Relaxed structures from a DFT study of these cases:
- the reaction Hf(NO3)4 → HfN4O12* (with its ring open) at a full inhibitor layer of aniline (bound by aniline → C6H6N* + ½ H2; 2.0 per nm²) on bare W(110)
- Hf(NO3)4 adsorbed on a full inhibitor layer of aniline (bound by aniline → C6H6N* + ½ H2; 2.0 per nm²), less one molecule per cell, on bare W(110)
- the reaction Hf(NO3)4 → HfN4O12* (with its ring open) at a full inhibitor layer of aniline (bound by aniline → C6H6N* + ½ H2; 2.0 per nm²), less one molecule per cell, on bare W(110)

They can include metastable forms and reference structures, such as a clean host or a free molecule. Learned potentials proposed many of the starting structures, and made any amorphous part.

A slab (C12H12HfN6O12W84), relaxed in r2SCAN+rVV10 with the first 42 atoms held:
127
Lattice="12.9382 0 0 -5.9863 11.47 0 0 0 30" pbc="T T F"
W 3.862 0.273 6
W 11.586 0.819 6
W 6.373 1.365 6
W 1.159 1.912 6
W 8.883 2.458 6
W 3.669 3.004 6
W -1.545 3.55 6
W 6.179 4.096 6
W 0.965 4.643 6
W 8.69 5.189 6
W 3.476 5.735 6
W -1.738 6.281 6
W 5.986 6.827 6
W 0.772 7.374 6
W 8.497 7.92 6
W 3.283 8.466 6
W -1.931 9.012 6
W 5.793 9.558 6
W 0.579 10.104 6
W -4.635 10.651 6
W 3.09 11.197 6
W 0 0 8.235
W 7.724 0.546 8.235
W 2.51 1.092 8.235
W 10.235 1.639 8.235
W 5.021 2.185 8.235
W -0.193 2.731 8.235
W 7.531 3.277 8.235
W 2.317 3.823 8.235
W 10.042 4.37 8.235
W 4.828 4.916 8.235
W -0.386 5.462 8.235
W 7.338 6.008 8.235
W 2.124 6.554 8.235
W -3.09 7.101 8.235
W 4.635 7.647 8.235
W -0.579 8.193 8.235
W 7.145 8.739 8.235
W 1.931 9.285 8.235
W -3.283 9.832 8.235
W 4.441 10.378 8.235
W -0.772 10.924 8.235
W 8.869 2.461 10.441
W 3.871 0.287 10.491
W 11.6 0.822 10.479
W 6.384 1.35 10.456
W 1.166 1.908 10.505
W 3.67 3.013 10.503
W -1.572 3.526 10.472
W 6.162 4.091 10.466
W 0.935 4.634 10.463
W 8.672 5.189 10.45
W 3.467 5.733 10.487
W -1.757 6.26 10.466
W 5.956 6.824 10.509
W 0.786 7.365 10.45
W 8.486 7.923 10.497
W 3.294 8.466 10.488
W -1.953 9.003 10.461
W 5.799 9.571 10.497
W 0.591 10.093 10.461
W -4.632 10.666 10.465
W 3.117 11.203 10.45
W 7.501 3.32 12.503
W -0.526 5.384 12.625
W -0.542 8.177 12.6
W 2.035 9.311 12.642
W -0.713 10.881 12.587
W 7.684 0.513 12.668
W 2.529 1.064 12.693
W 10.139 1.626 12.684
W 10.014 4.307 12.709
W 7.29 5.953 12.679
W 2.054 6.57 12.704
W -3.148 6.962 12.661
W 4.698 7.644 12.723
W 7.308 8.741 12.722
W -3.161 9.863 12.692
W 4.48 10.376 12.677
W -5.935 11.445 12.737
W 5.001 2.151 12.752
W -0.21 2.743 12.757
W 2.183 3.937 12.751
W 4.852 4.787 12.789
O 6.12 0.769 13.909
O -1.41 6.835 13.949
O 6.387 7.383 13.883
N 1.036 8.052 13.917
N -3.883 8.462 13.941
O -1.453 9.519 13.967
N 3.641 1.787 14.416
N 9.977 3.04 14.455
C 10.971 2.065 14.701
C 3.662 3.178 14.709
C 2.522 5.372 14.697
C 3.891 5.979 14.684
C 10.492 0.683 14.773
C 5.518 11.089 14.753
C 0.348 1.333 14.946
C -0.577 2.446 14.914
C 4.952 3.776 14.946
C 2.429 3.909 14.885
H 9.141 2.879 15.009
C 5.052 5.189 15.021
H 3.943 7.022 15.022
C 6.901 11.438 14.982
H 4.112 1.194 15.1
H 5.222 10.109 15.134
O 0.645 8.132 15.238
O -3.457 8.345 15.248
H 9.577 0.491 15.325
H 1.355 1.532 15.287
H 5.77 3.148 15.287
H 1.763 5.917 15.262
H 5.932 5.669 15.422
H -5.355 10.705 15.397
H -0.385 3.31 15.542
H 1.683 3.524 15.569
Hf -1.406 8.071 15.705
O -0.507 6.085 16.451
O -1.438 10.119 16.578
O -2.589 6.463 16.747
N -1.625 5.625 16.876
O -1.765 4.519 17.319
O -0.877 8.469 17.825
N -1.044 9.744 17.75
O -0.854 10.493 18.656
